Relaxed structures from a DFT study of gaseous IrOF4; name: tetrafluorooxoiridium

They can include metastable forms and fragments. An ion may have rearranged or come apart. Learned potentials proposed many of the starting structures.

The neutral form of IrOF4 (4 F, 1 Ir and 1 O atoms, doublet), relaxed in ωB97X-D3(BJ):
6
pbc="F F F"
Ir -0.028 -0.013 -0.042
O -0.926 -0.439 -1.365
F -0.66 -1.397 1.096
F 1.615 -0.799 0.058
F 0.833 1.48 -0.839
F -0.833 1.168 1.091

The cation of IrOF4 (4 F, 1 Ir and 1 O atoms, charge +1, singlet), relaxed in ωB97X-D3(BJ):
6
pbc="F F F"
Ir -0.075 -0.047 -0.126
O -0.859 -0.542 -1.44
F -0.415 -1.155 1.269
F 1.568 -0.812 -0.045
F 0.883 1.45 -0.484
F -1.102 1.105 0.827

The anion of IrOF4 (4 F, 1 Ir and 1 O atoms, charge -1, triplet), relaxed in ωB97X-D3(BJ):
6
pbc="F F F"
Ir 0.038 0.026 0.065
O -0.776 -0.534 -1.339
F -0.562 -1.311 1.325
F 1.69 -0.961 -0.12
F 0.931 1.566 -0.687
F -1.321 1.215 0.755
